Relaxed structures: Cs2PdS2

Films of Cs2PdS2 were cut with (010) or (110) faces. Each has the bulk's composition, and bare surfaces. Indices refer to the conventional cell of the ordered crystal (Cmc21). The in-plane lattice was held at the bulk's, and all atoms relaxed.

The (010) surface of Cs2PdS2 (Cmc21), 12.5 Å film, relaxed in HSE06:
20
Lattice="12.8533 0 0 0 3.7109 0 0 0 24.0787" pbc="T T F"
Cs 10.854 0 6.619
S 0.628 1.855 6.72
Pd 1.814 0 7.625
Cs 6.072 1.855 7.738
S 2.957 1.855 8.599
S 9.272 1.855 9.133
Pd 8.1 0 10.102
Cs 12.793 1.855 10.085
S 6.912 1.855 11.054
Cs 3.7 0 11.255
Cs 10.126 1.855 12.824
S 0.485 0 13.025
Cs 6.366 0 13.994
Pd 1.673 1.855 13.977
S 2.845 0 14.946
S 9.384 0 15.479
Cs 12.499 0 16.34
Pd 8.241 1.855 16.453
S 7.055 0 17.358
Cs 4.427 1.855 17.459

The (010) surface of Cs2PdS2 (Cmc21), 12.5 Å film, relaxed in PBEsol:
20
Lattice="12.576 0 0 0 3.6929 0 0 0 24.0787" pbc="T T F"
Cs 10.6 0 6.764
S 0.613 1.846 6.821
Pd 1.775 0 7.722
Cs 5.971 1.846 7.773
S 2.906 1.846 8.669
S 9.094 1.846 9.212
Pd 7.914 0 10.138
Cs 12.521 1.846 10.151
S 6.731 1.846 11.059
Cs 3.616 0 11.269
Cs 9.904 1.846 12.81
S 0.443 0 13.02
Cs 6.233 0 13.928
Pd 1.626 1.846 13.941
S 2.806 0 14.866
S 9.194 0 15.41
Cs 12.259 0 16.305
Pd 8.063 1.846 16.357
S 6.901 0 17.258
Cs 4.312 1.846 17.315

The (010) surface of Cs2PdS2 (Cmc21), 12.5 Å film, relaxed in r2SCAN:
20
Lattice="12.8268 0 0 0 3.7158 0 0 0 24.0787" pbc="T T F"
Cs 10.823 0 6.623
S 0.646 1.858 6.693
Pd 1.819 0 7.63
Cs 6.064 1.858 7.719
S 2.959 1.858 8.622
S 9.263 1.858 9.135
Pd 8.074 0 10.102
Cs 12.763 1.858 10.078
S 6.874 1.858 11.056
Cs 3.686 0 11.288
Cs 10.099 1.858 12.791
S 0.461 0 13.023
Cs 6.35 0 14.001
Pd 1.66 1.858 13.976
S 2.85 0 14.944
S 9.373 0 15.457
Cs 12.478 0 16.36
Pd 8.232 1.858 16.449
S 7.06 0 17.386
Cs 4.409 1.858 17.456

The (110) surface of Cs2PdS2 (Cmc21), 10.6 Å film, relaxed in HSE06:
30
Lattice="12.8533 0 0 0 6.6186 0 0 0 22.7215" pbc="T T F"
Cs 3.773 5.019 6.403
Cs 7.253 1.794 6.552
S 1.115 2.972 7.19
Pd 7.945 5.153 7.334
S 2.849 1.94 7.686
Cs 0.065 6.356 7.929
S 9.644 6.535 8.056
S 6.076 5.773 8.457
Cs 10.606 3.139 8.601
Pd 1.788 3.129 9.486
Pd 7.948 0.021 9.819
Cs 6.269 3.109 10.512
Cs 3.552 6.268 10.603
S 0.343 4.404 10.789
S 9.361 1.301 11.229
S 2.934 2.974 11.492
S 6.769 6.49 11.933
Cs 9.979 4.625 12.118
Cs 12.696 1.166 12.209
Pd 1.522 4.254 12.903
Pd 8.214 1.146 13.236
Cs 4.179 1.136 14.12
S 12.502 5.121 14.264
S 3.218 4.359 14.665
Cs 6.491 4.538 14.793
S 9.276 2.335 15.036
Pd 1.518 5.741 15.387
S 7.542 1.302 15.531
Cs 0.827 2.481 16.169
Cs 10.199 5.874 16.319

The (110) surface of Cs2PdS2 (Cmc21), 10.6 Å film, relaxed in PBEsol:
30
Lattice="12.576 0 0 0 6.4986 0 0 0 22.7215" pbc="T T F"
Cs 3.642 4.938 6.435
Cs 7.15 1.816 6.573
S 1.105 2.853 7.226
Pd 7.687 5.048 7.404
S 2.873 1.845 7.73
Cs 0.12 6.189 8.045
S 9.443 6.312 8.083
S 5.863 5.794 8.478
Cs 10.43 3.005 8.621
Pd 1.774 3.017 9.497
Pd 7.754 0.049 9.807
Cs 6.13 3.075 10.419
Cs 3.426 6.156 10.668
S 0.307 4.247 10.808
S 9.188 1.286 11.209
S 2.9 2.911 11.513
S 6.595 6.449 11.913
Cs 9.714 4.54 12.053
Cs 12.418 1.123 12.303
Pd 1.466 4.148 12.914
Pd 8.062 1.18 13.224
Cs 4.142 1.192 14.1
S 12.151 4.902 14.243
S 3.155 4.383 14.639
Cs 6.408 4.507 14.677
S 9.161 2.352 14.991
Pd 1.399 5.648 15.317
S 7.393 1.344 15.495
Cs 0.862 2.381 16.149
Cs 9.93 5.758 16.287

The (110) surface of Cs2PdS2 (Cmc21), 10.6 Å film, relaxed in r2SCAN:
30
Lattice="12.8268 0 0 0 6.6229 0 0 0 22.7215" pbc="T T F"
Cs 3.718 5.08 6.367
Cs 7.201 1.861 6.595
S 1.151 2.952 7.179
Pd 7.892 5.195 7.355
S 2.906 1.932 7.687
Cs 0.109 6.35 7.961
S 9.639 6.489 8.039
S 6.02 5.798 8.458
Cs 10.619 3.113 8.572
Pd 1.805 3.112 9.486
Pd 7.921 0.032 9.805
Cs 6.258 3.107 10.496
Cs 3.51 6.256 10.641
S 0.324 4.381 10.777
S 9.353 1.329 11.211
S 2.94 2.948 11.51
S 6.737 6.52 11.945
Cs 9.923 4.644 12.08
Cs 12.671 1.17 12.226
Pd 1.508 4.245 12.917
Pd 8.218 1.165 13.235
Cs 4.206 1.164 14.149
S 12.433 5.102 14.264
S 3.225 4.411 14.683
Cs 6.523 4.551 14.76
S 9.32 2.345 15.035
Pd 1.478 5.705 15.367
S 7.564 1.325 15.542
Cs 0.787 2.417 16.126
Cs 10.131 5.821 16.355
